Relaxed crystal structures

BaIr2O5 (P4/mmm), relaxed in r2SCAN:
{"group": "P4/mmm", "cell": {"a": 3.824, "c": 7.036}, "sites": [["Ba", "1a", 0, 0, 0], ["Ir", "2h", 0.5, 0.5, 0.325], ["O", "1c", 0.5, 0.5, 0], ["O", "4i", 0, 0.5, 0.3037]]}

BaIr2O5 (R-3m), relaxed in r2SCAN:
{"group": "R-3m", "cell": {"a": 5.88, "c": 40.79}, "sites": [["Ir", "9e", 0.5, 0, 0], ["Ir", "6c", 0, 0, 0.0522], ["Ir", "6c", "1/3", "2/3", 0.1039], ["Ir", "3b", 0, 0, 0.5], ["Ba", "6c", "2/3", "1/3", 0.083], ["Ba", "6c", 0, 0, 0.1387], ["O", "6c", "1/3", "2/3", 0.0255], ["O", "18h", 0.8294, 0.1706, 0.0269], ["O", "18h", 0.158, 0.842, 0.0823], ["O", "18h", 0.4878, 0.5122, 0.1355]]}

BaIr2O5 (P-1), relaxed in r2SCAN:
{"group": "P-1", "cell": {"a": 5.676, "b": 5.636, "c": 7.837, "alpha": 88.85, "beta": 78.51, "gamma": 59.63}, "sites": [["Ir", "2i", 0.9113, 0.0125, 0.8295], ["Ir", "2i", 0.1922, 0.4371, 0.8426], ["O", "2i", 0.1205, 0.6824, 0.6449], ["O", "2i", 0.2389, 0.7481, 0.9381], ["O", "2i", 0.7816, 0.7491, 0.9319], ["O", "2i", 0.1064, 0.1957, 0.7174], ["O", "2i", 0.5837, 0.1937, 0.7223], ["Ba", "2i", 0.6212, 0.6869, 0.6401]]}

BaIr2O5 (P21/c), relaxed in r2SCAN:
{"group": "P2_1/c", "cell": {"a": 8, "b": 5.501, "c": 10.017, "beta": 102.91}, "sites": [["Ir", "4e", 0.1654, 0.0369, 0.1035], ["Ir", "4e", 0.1698, 0.4638, 0.9602], ["O", "4e", 0.3597, 0.2474, 0.0686], ["O", "4e", 0.2823, 0.7505, 0.0548], ["O", "4e", 0.0682, 0.1246, 0.9047], ["O", "4e", 0.0632, 0.3766, 0.1198], ["O", "4e", 0.2737, 0.0063, 0.3001], ["Ba", "4e", 0.3531, 0.5142, 0.3147]]}

BaIr2O5 (P-1), relaxed in r2SCAN:
{"group": "P-1", "cell": {"a": 5.425, "b": 8.348, "c": 7.001, "alpha": 67.27, "beta": 106.9, "gamma": 71.21}, "sites": [["Ir", "2i", 0.8044, 0.3969, 0.0062], ["Ir", "2i", 0.5957, 0.8038, 0.9971], ["O", "2i", 0.5126, 0.9097, 0.1899], ["O", "2i", 0.2376, 0.3269, 0.1719], ["O", "2i", 0.023, 0.7035, 0.1595], ["O", "2i", 0.8005, 0.1471, 0.1941], ["O", "2i", 0.6331, 0.5239, 0.1683], ["Ba", "2i", 0.2629, 0.7988, 0.4423]]}

BaIr2O5 (P-1), relaxed in r2SCAN:
{"group": "P-1", "cell": {"a": 13.72, "b": 6.35, "c": 6.817, "alpha": 62.78, "beta": 105.29, "gamma": 83.38}, "sites": [["Ir", "2i", -0.0013, 0.2469, -0.0004], ["Ir", "2i", 0.2008, 0.4478, 0.0013], ["Ir", "2i", 0.4016, 0.1384, 0.0133], ["Ir", "2i", 0.4007, 0.6469, 0.008], ["O", "2i", 0.9885, 0.9126, 0.1914], ["O", "2i", 0.3872, 0.8113, 0.1822], ["O", "2i", 0.9642, 0.4258, 0.1734], ["O", "2i", 0.3602, 0.3225, 0.1782], ["O", "2i", 0.1538, 0.1535, 0.1716], ["O", "2i", 0.1527, 0.5891, 0.1787], ["O", "2i", 0.5601, 0.0277, 0.162], ["O", "2i", 0.5603, 0.5406, 0.1506], ["O", "2i", 0.75, 0.2615, 0.176], ["O", "2i", 0.7484, 0.6876, 0.1781], ["Ba", "2i", 0.2806, 0.7076, 0.4444], ["Ba", "2i", 0.8691, 0.8171, 0.4353]]}

BaIr2O5 (Imma), relaxed in r2SCAN:
{"group": "Imma", "cell": {"a": 5.657, "b": 7.335, "c": 10.421}, "sites": [["Ir", "4a", 0, 0, 0], ["Ir", "4c", 0.25, 0.25, 0.25], ["O", "4e", 0, 0.25, 0.9181], ["O", "16j", 0.2521, 0.0651, 0.1196], ["Ba", "4e", 0, 0.25, 0.5943]]}

BaIr2O5 (Cmcm), relaxed in r2SCAN:
{"group": "Cmcm", "cell": {"a": 5.695, "b": 12.634, "c": 11.862}, "sites": [["Ir", "4a", 0, 0, 0], ["Ir", "4c", 0, 0.8381, 0.25], ["Ir", "8g", 0.2597, 0.0822, 0.25], ["O", "8g", 0.2694, 0.9319, 0.25], ["O", "8g", 0.2535, 0.7337, 0.25], ["O", "16h", 0.2412, 0.074, 0.0891], ["O", "8f", 0, 0.8518, 0.0831], ["Ba", "8f", 0.5, 0.8319, 0.077]]}

BaIr2O5 (Imma), relaxed in r2SCANh:
{"group": "Imma", "cell": {"a": 5.693, "b": 7.303, "c": 10.347}, "sites": [["Ir", "4a", 0, 0, 0], ["Ir", "4c", 0.25, 0.25, 0.25], ["O", "4e", 0, 0.25, 0.9169], ["O", "16j", 0.2519, 0.0643, 0.1175], ["Ba", "4e", 0, 0.25, 0.5951]]}

BaIr2O5 (P-1), relaxed in r2SCANh:
{"group": "P-1", "cell": {"a": 5.406, "b": 8.311, "c": 7.022, "alpha": 67.45, "beta": 106.79, "gamma": 71}, "sites": [["Ir", "2i", 0.8055, 0.396, 0.0067], ["Ir", "2i", 0.5938, 0.8034, 0.9972], ["O", "2i", 0.5072, 0.9088, 0.1863], ["O", "2i", 0.239, 0.3275, 0.1707], ["O", "2i", 0.0255, 0.7035, 0.1587], ["O", "2i", 0.8017, 0.1474, 0.1955], ["O", "2i", 0.6321, 0.5233, 0.1677], ["Ba", "2i", 0.2643, 0.797, 0.4438]]}

BaIr2O5 (C2/m), relaxed in r2SCAN:
{"group": "C2/m", "cell": {"a": 12.237, "b": 6.244, "c": 7.043, "beta": 123.34}, "sites": [["Ba", "4i", 0.4095, 0, 0.6525], ["Ir", "2a", 0, 0, 0], ["Ir", "2c", 0, 0, 0.5], ["Ir", "4e", 0.25, 0.25, 0], ["O", "4i", 0.0821, 0, 0.3224], ["O", "4i", 0.1705, 0, 0.0497], ["O", "4i", 0.3398, 0, 0.9602], ["O", "8j", 0.1132, 0.2453, 0.6797]]}

BaIr2O5 (P-1), relaxed in r2SCANh:
{"group": "P-1", "cell": {"a": 6.233, "b": 6.859, "c": 6.967, "alpha": 95.28, "beta": 115.73, "gamma": 116.85}, "sites": [["Ba", "2i", 0.2559, 0.6662, 0.3499], ["Ir", "1a", 0, 0, 0], ["Ir", "1b", 0, 0, 0.5], ["Ir", "1d", 0.5, 0, 0], ["Ir", "1e", 0.5, 0.5, 0], ["O", "2i", 0.1216, 0.7815, 0.9601], ["O", "2i", 0.1807, 0.0521, 0.3228], ["O", "2i", 0.2429, 0.3414, 0.6784], ["O", "2i", 0.3195, 0.96, 0.6832], ["O", "2i", 0.3836, 0.2098, 0.0536]]}
